Relaxed structures from a DFT study of ring-C6 adsorbed on Si-terminated tetragonal MoSi2(112)

They can include metastable forms and reference structures, such as a clean host or a free molecule. Learned potentials proposed many of the starting structures, and made any amorphous part.

A slab (C6Mo24Si60), relaxed in rev-vdW-DF2 with the first 48 atoms held:
90
Lattice="12.8556 0 0 -3.222 9.6417 0 0 0 22.5" pbc="T T F"
Si 3.178 3.18 6
Si 9.606 3.18 6
Si -0.039 6.394 6
Si 6.389 6.394 6
Si 3.172 9.608 6
Si 9.6 9.608 6
Si 5.609 2.397 6.673
Si 12.036 2.397 6.673
Si 2.392 5.611 6.673
Si 8.82 5.611 6.673
Si -0.825 8.825 6.673
Si 5.603 8.825 6.673
Mo 1.581 1.583 7.321
Mo 8.009 1.583 7.321
Mo 4.793 4.797 7.321
Mo 11.22 4.797 7.321
Mo 1.576 8.011 7.321
Mo 8.004 8.011 7.321
Si 3.982 0.769 7.968
Si 10.41 0.769 7.968
Si 0.765 3.983 7.968
Si 7.193 3.983 7.968
Si 3.977 7.197 7.968
Si 10.404 7.197 7.968
Si 3.196 3.199 8.641
Si 9.624 3.199 8.641
Si -0.02 6.413 8.641
Si 6.407 6.413 8.641
Si 3.191 9.627 8.641
Si 9.619 9.627 8.641
Mo 5.597 2.385 9.289
Mo 12.024 2.385 9.289
Mo 2.38 5.599 9.289
Mo 8.808 5.599 9.289
Mo -0.836 8.813 9.289
Mo 5.591 8.813 9.289
Si 1.57 1.571 9.937
Si 7.997 1.571 9.937
Si 4.781 4.785 9.937
Si 11.209 4.785 9.937
Si 1.564 7.999 9.937
Si 7.992 7.999 9.937
Si 4 0.787 10.609
Si 10.428 0.787 10.609
Si 0.784 4.001 10.609
Si 7.212 4.001 10.609
Si 3.995 7.215 10.609
Si 10.423 7.215 10.609
Mo 3.197 3.186 11.245
Mo 9.616 3.172 11.261
Mo -0.024 6.406 11.307
Mo 6.403 6.408 11.251
Mo 3.184 9.616 11.269
Mo 9.594 9.634 11.261
Si 5.599 8.835 11.827
Si 5.582 2.417 11.863
Si 2.384 5.601 11.941
Si -0.815 8.826 11.867
Si 12.036 2.396 12.009
Si 8.792 5.592 11.952
Si -1.571 4.75 12.55
Si 4.845 4.82 12.539
Si 1.59 1.615 12.562
Si 7.997 1.547 12.695
Si 8.019 7.949 12.738
Si 1.604 8.007 12.763
Mo 7.165 3.969 13.148
Mo -2.407 7.214 13.143
Mo 4.043 7.219 13.144
Mo 4.014 0.824 13.153
Mo 10.427 0.82 13.243
Mo 0.863 4.047 13.188
Si 9.517 3.211 13.824
Si 9.609 9.548 13.808
Si 6.45 6.261 13.91
Si -0.105 6.737 13.947
Si 3.205 9.518 13.885
Si 3.134 2.945 14.175
Si 5.874 2.208 14.323
Si 5.859 8.621 14.254
Si -0.917 9.078 14.363
Si 3.091 5.358 14.466
Si 10.313 5.288 14.753
Si 11.592 1.875 15.06
C 0.211 5.326 15.148
C 1.564 3.28 15.259
C 1.519 4.745 15.263
C 0.345 2.656 15.568
C -0.969 4.659 15.64
C -0.827 3.334 16.099

A slab (C6Mo24Si60), relaxed in rev-vdW-DF2 with the first 48 atoms held:
90
Lattice="12.8556 0 0 -3.222 9.6417 0 0 0 22.5" pbc="T T F"
Si 3.178 3.18 6
Si 9.606 3.18 6
Si -0.039 6.394 6
Si 6.389 6.394 6
Si 3.172 9.608 6
Si 9.6 9.608 6
Si 5.609 2.397 6.673
Si 12.036 2.397 6.673
Si 2.392 5.611 6.673
Si 8.82 5.611 6.673
Si -0.825 8.825 6.673
Si 5.603 8.825 6.673
Mo 1.581 1.583 7.321
Mo 8.009 1.583 7.321
Mo 4.793 4.797 7.321
Mo 11.22 4.797 7.321
Mo 1.576 8.011 7.321
Mo 8.004 8.011 7.321
Si 3.982 0.769 7.968
Si 10.41 0.769 7.968
Si 0.765 3.983 7.968
Si 7.193 3.983 7.968
Si 3.977 7.197 7.968
Si 10.404 7.197 7.968
Si 3.196 3.199 8.641
Si 9.624 3.199 8.641
Si -0.02 6.413 8.641
Si 6.407 6.413 8.641
Si 3.191 9.627 8.641
Si 9.619 9.627 8.641
Mo 5.597 2.385 9.289
Mo 12.024 2.385 9.289
Mo 2.38 5.599 9.289
Mo 8.808 5.599 9.289
Mo -0.836 8.813 9.289
Mo 5.591 8.813 9.289
Si 1.57 1.571 9.937
Si 7.997 1.571 9.937
Si 4.781 4.785 9.937
Si 11.209 4.785 9.937
Si 1.564 7.999 9.937
Si 7.992 7.999 9.937
Si 4 0.787 10.609
Si 10.428 0.787 10.609
Si 0.784 4.001 10.609
Si 7.212 4.001 10.609
Si 3.995 7.215 10.609
Si 10.423 7.215 10.609
Mo 3.171 9.611 11.249
Mo 3.177 3.197 11.274
Mo 9.617 3.187 11.284
Mo -0.022 6.409 11.319
Mo 6.419 6.399 11.283
Mo 9.613 9.63 11.308
Si 5.604 2.392 11.841
Si 5.619 8.8 11.841
Si 11.989 2.433 11.926
Si 2.387 5.606 11.857
Si 8.852 5.576 11.913
Si -0.842 8.831 11.852
Si 11.238 4.824 12.519
Si 7.958 1.547 12.599
Si 1.574 1.616 12.692
Si 4.791 4.788 12.692
Si 8.005 8.007 12.7
Si 1.644 8.082 12.659
Mo 10.405 0.774 13.149
Mo 7.212 3.961 13.145
Mo 4.012 0.858 13.164
Mo 4.042 7.234 13.164
Mo 0.802 4.036 13.264
Mo -2.399 7.235 13.255
Si 6.345 0.01 13.88
Si 3.159 3.21 13.89
Si 6.315 6.412 13.879
Si 9.605 9.528 13.92
Si 0.21 6.634 13.966
Si 9.274 2.845 14.191
Si 5.539 2.593 14.331
Si 2.527 5.667 14.327
Si -0.708 8.912 14.311
Si 5.461 9.077 14.312
Si -0.65 2.109 14.382
Si 8.534 5.766 14.375
C -0.29 4.38 15.285
C -0.685 5.728 15.276
C -2.033 6.127 15.263
C 9.836 5.148 15.543
C 11.575 3.399 15.551
C 10.207 3.777 15.568

A slab (C6Mo24Si60), relaxed in rev-vdW-DF2 with the first 48 atoms held:
90
Lattice="12.8556 0 0 -3.222 9.6417 0 0 0 22.5" pbc="T T F"
Si 3.178 3.18 6
Si 9.606 3.18 6
Si -0.039 6.394 6
Si 6.389 6.394 6
Si 3.172 9.608 6
Si 9.6 9.608 6
Si 5.609 2.397 6.673
Si 12.036 2.397 6.673
Si 2.392 5.611 6.673
Si 8.82 5.611 6.673
Si -0.825 8.825 6.673
Si 5.603 8.825 6.673
Mo 1.581 1.583 7.321
Mo 8.009 1.583 7.321
Mo 4.793 4.797 7.321
Mo 11.22 4.797 7.321
Mo 1.576 8.011 7.321
Mo 8.004 8.011 7.321
Si 3.982 0.769 7.968
Si 10.41 0.769 7.968
Si 0.765 3.983 7.968
Si 7.193 3.983 7.968
Si 3.977 7.197 7.968
Si 10.404 7.197 7.968
Si 3.196 3.199 8.641
Si 9.624 3.199 8.641
Si -0.02 6.413 8.641
Si 6.407 6.413 8.641
Si 3.191 9.627 8.641
Si 9.619 9.627 8.641
Mo 5.597 2.385 9.289
Mo 12.024 2.385 9.289
Mo 2.38 5.599 9.289
Mo 8.808 5.599 9.289
Mo -0.836 8.813 9.289
Mo 5.591 8.813 9.289
Si 1.57 1.571 9.937
Si 7.997 1.571 9.937
Si 4.781 4.785 9.937
Si 11.209 4.785 9.937
Si 1.564 7.999 9.937
Si 7.992 7.999 9.937
Si 4 0.787 10.609
Si 10.428 0.787 10.609
Si 0.784 4.001 10.609
Si 7.212 4.001 10.609
Si 3.995 7.215 10.609
Si 10.423 7.215 10.609
Mo 6.418 6.409 11.226
Mo 6.4 0.001 11.315
Mo 3.215 3.2 11.309
Mo 9.625 3.186 11.265
Mo -0.042 6.412 11.338
Mo 9.6 9.624 11.279
Si 5.599 2.42 11.92
Si 12.011 2.397 11.899
Si 2.391 5.572 11.893
Si 8.825 5.565 11.855
Si -0.839 8.822 11.883
Si 5.598 8.788 11.955
Si 4.854 4.848 12.418
Si 7.975 8.097 12.537
Si 11.191 4.796 12.58
Si 1.561 1.597 12.663
Si 8.015 1.597 12.661
Si 1.573 8.048 12.687
Mo 3.987 7.197 13.089
Mo 3.977 0.82 13.207
Mo 10.417 0.791 13.207
Mo 0.785 4.015 13.169
Mo 7.302 4.013 13.213
Mo 10.381 7.261 13.201
Si 9.603 3.156 13.899
Si 3.214 9.551 13.902
Si 9.579 9.606 13.866
Si -0.147 6.421 13.97
Si 3.04 3.153 14.06
Si 8.259 6.205 14.191
Si 5.788 2.174 14.385
Si -0.645 2.294 14.416
Si 2.187 5.979 14.385
Si -0.918 9.038 14.382
Si 5.469 8.675 14.576
C 6.516 6.026 14.946
C 4.199 4.356 15.03
C 4.046 5.824 14.977
C 5.225 6.736 14.969
Si -1.422 4.615 15.073
C 6.587 4.647 15.13
C 5.456 3.79 15.294
